Relaxed structures: R-3m CaCN2(11-20) on R-3m SrCN2(01-12)

2 cells of CaCN2(11-20) on 3 of SrCN2(01-12), with [1-10-1] along [01-1-1]; the film is strained by +4.0% and +0.4% in the plane and −2.4% along its normal. The learned potential PET-MAD placed the film on the substrate, for up to three pairs of terminations. DFT then relaxed up to 6 Å on each side of the interface, with the rest of the substrate held and the rest of the film rigid, and the same atoms of each slab alone.

The interface (38 C, 20 Ca, 76 N and 18 Sr atoms), relaxed in r2SCAN+rVV10:
152
Lattice="0 5.533 0 -11.8565 0 0 0 0 48" pbc="T T F"
N -11.855 2.302 6.649
N -7.903 2.302 6.649
N -3.95 2.302 6.649
C -11.854 1.136 7.002
C -7.902 1.136 7.002
C -3.95 1.136 7.002
Sr -9.877 3.843 7.046
Sr -5.925 3.843 7.046
Sr -1.973 3.843 7.046
N -11.853 5.491 7.386
N -7.901 5.491 7.386
N -3.949 5.491 7.386
N -9.881 3.756 9.61
N -5.929 3.756 9.61
N -1.977 3.756 9.61
Sr -7.904 5.396 10.046
Sr -3.952 5.396 10.046
Sr 0.001 5.396 10.046
C -9.882 2.625 10.085
C -5.929 2.625 10.085
C -1.977 2.625 10.085
N -9.881 1.496 10.565
N -5.929 1.496 10.565
N -1.977 1.496 10.565
N -7.904 5.188 12.679
N -3.952 5.188 12.679
N 0 5.188 12.679
Sr -9.88 1.298 13.187
Sr -5.928 1.298 13.187
Sr -1.976 1.298 13.187
C -7.904 4.065 13.187
C -3.952 4.065 13.187
C 0 4.065 13.187
N -7.904 2.942 13.695
N -3.952 2.942 13.695
N 0 2.942 13.695
N -9.88 1.066 15.797
N -5.928 1.066 15.797
N -1.976 1.066 15.797
Sr -7.904 2.71 16.305
Sr -3.952 2.71 16.305
Sr 0 2.71 16.305
C -9.88 5.476 16.305
C -5.928 5.476 16.305
C -1.976 5.476 16.305
N -9.88 4.354 16.814
N -5.928 4.354 16.814
N -1.976 4.354 16.814
N -7.905 2.478 18.939
N -3.979 2.507 18.922
N -11.82 2.557 18.908
C -11.804 1.394 19.3
C -4.006 1.355 19.352
Sr -1.986 4.145 19.38
Sr -9.836 4.155 19.42
C -7.89 1.374 19.484
Sr -5.95 4.104 19.511
N -11.786 0.232 19.7
N -4.036 0.207 19.787
N -7.877 0.276 20.038
N -1.995 1.799 21.91
C -1.943 3.006 22.02
N -1.889 4.237 22.031
N -9.903 4.167 22.116
Sr -0.053 0.319 22.235
Sr -3.844 0.237 22.39
N -5.917 4.075 22.36
C -10.033 3.043 22.598
Sr -7.968 0.333 22.696
C -5.862 2.929 22.819
N -10.174 1.927 23.102
N -5.813 1.776 23.255
N -3.073 0.402 24.998
C -2.355 1.402 25.153
N -7.742 5.508 25.238
Ca -5.437 0.43 25.328
N -1.638 2.379 25.317
Ca -11.149 2.772 25.285
C -8.314 4.425 25.437
N -8.891 3.372 25.607
Ca -2.404 4.242 26.781
N -4.917 4.151 26.89
N -11.788 4.509 26.869
C -11.271 0.088 26.953
N -10.757 1.202 27.026
Ca -8.309 1.559 27.027
C -5.383 3.022 27.008
N -5.84 1.886 27.121
N -2.846 0.36 28.685
C -2.397 1.508 28.707
N -1.951 2.656 28.728
Ca -5.335 0.147 28.8
Ca -11.32 2.896 28.775
C -8.331 4.287 28.814
N -7.819 5.406 28.776
N -8.842 3.17 28.852
C -11.294 0.127 30.548
N -10.77 1.242 30.549
Ca -8.333 1.512 30.548
N -5.895 1.781 30.547
C -5.366 2.894 30.548
N -4.842 4.008 30.549
Ca -2.404 4.279 30.548
N -11.823 4.548 30.547
Ca -5.369 0.129 32.338
N -2.931 0.398 32.337
C -2.401 1.51 32.338
N -1.878 2.625 32.339
Ca -11.297 2.895 32.338
N -8.859 3.164 32.337
C -8.33 4.277 32.338
N -7.806 5.392 32.339
C -11.294 0.127 34.128
N -10.77 1.242 34.13
Ca -8.333 1.512 34.129
N -5.895 1.781 34.128
C -5.366 2.894 34.128
N -4.842 4.008 34.13
Ca -2.404 4.279 34.129
N -11.823 4.548 34.128
Ca -5.369 0.129 35.919
N -2.931 0.398 35.918
C -2.401 1.51 35.918
N -1.878 2.625 35.92
Ca -11.297 2.895 35.919
N -8.859 3.164 35.918
C -8.33 4.277 35.918
N -7.806 5.392 35.92
C -11.295 0.13 37.738
N -10.816 1.263 37.737
Ca -8.328 1.514 37.677
N -5.846 1.763 37.732
C -5.367 2.897 37.738
N -4.888 4.03 37.737
Ca -2.4 4.28 37.677
N -11.774 4.53 37.732
N -2.886 0.396 39.495
C -2.397 1.52 39.491
N -1.909 2.644 39.505
N -8.815 3.162 39.495
C -8.326 4.286 39.491
N -7.837 5.411 39.505
Ca -5.359 0.131 39.632
Ca -11.287 2.898 39.632
Ca -8.318 1.525 41.139
Ca -2.39 4.292 41.139
C -11.28 0.132 41.271
N -10.618 1.167 41.256
N -6.016 1.864 41.256
C -5.352 2.898 41.271
N -4.69 3.934 41.256
N -0.088 4.63 41.256

The strained slab of R-3m CaCN2(11-20) alone (20 C, 20 Ca and 40 N atoms), relaxed in r2SCAN+rVV10:
80
Lattice="0 5.533 0 -11.8565 0 0 0 0 30.24" pbc="T T F"
N -3.066 0.474 7.147
C -2.39 1.502 7.141
N -1.715 2.53 7.146
N -8.994 3.241 7.147
C -8.319 4.268 7.141
N -7.644 5.296 7.146
Ca -5.355 0.121 7.23
Ca -11.284 2.888 7.23
Ca -8.322 1.501 8.747
Ca -2.394 4.267 8.747
C -11.286 0.118 8.865
N -10.801 1.246 8.859
N -5.844 1.757 8.864
C -5.358 2.885 8.865
N -4.873 4.013 8.859
N -11.772 4.524 8.864
N -2.877 0.364 10.638
C -2.399 1.499 10.636
N -1.92 2.635 10.636
N -8.805 3.13 10.638
C -8.327 4.266 10.636
N -7.848 5.401 10.636
Ca -5.362 0.115 10.682
Ca -11.291 2.882 10.682
C -11.29 0.114 12.434
N -10.766 1.228 12.436
Ca -8.329 1.498 12.435
N -5.891 1.768 12.434
C -5.362 2.88 12.434
N -4.838 3.995 12.436
Ca -2.401 4.265 12.435
N -11.82 4.534 12.434
Ca -5.365 0.115 14.225
N -2.927 0.384 14.224
C -2.398 1.497 14.224
N -1.874 2.611 14.226
Ca -11.293 2.882 14.225
N -8.856 3.151 14.224
C -8.326 4.263 14.224
N -7.802 5.378 14.226
C -11.29 0.114 16.015
N -10.766 1.228 16.016
Ca -8.329 1.498 16.015
N -5.891 1.768 16.014
C -5.362 2.88 16.015
N -4.838 3.995 16.016
Ca -2.401 4.265 16.015
N -11.82 4.534 16.014
Ca -5.365 0.115 17.805
N -2.927 0.384 17.805
C -2.398 1.497 17.805
N -1.874 2.611 17.806
Ca -11.293 2.882 17.805
N -8.855 3.151 17.805
C -8.326 4.263 17.805
N -7.802 5.378 17.806
C -11.292 0.116 19.625
N -10.813 1.25 19.624
Ca -8.325 1.5 19.563
N -5.842 1.75 19.618
C -5.364 2.883 19.625
N -4.885 4.016 19.624
Ca -2.396 4.267 19.563
N -11.771 4.516 19.618
N -2.883 0.382 21.382
C -2.394 1.506 21.377
N -1.905 2.631 21.392
N -8.811 3.149 21.382
C -8.322 4.273 21.377
N -7.833 5.397 21.392
Ca -5.356 0.118 21.519
Ca -11.284 2.884 21.519
Ca -8.314 1.511 23.026
Ca -2.386 4.278 23.026
N -10.615 1.154 23.143
N -6.012 1.85 23.143
N -4.686 3.92 23.143
N -0.084 4.617 23.143
C -11.277 0.118 23.157
C -5.348 2.885 23.157
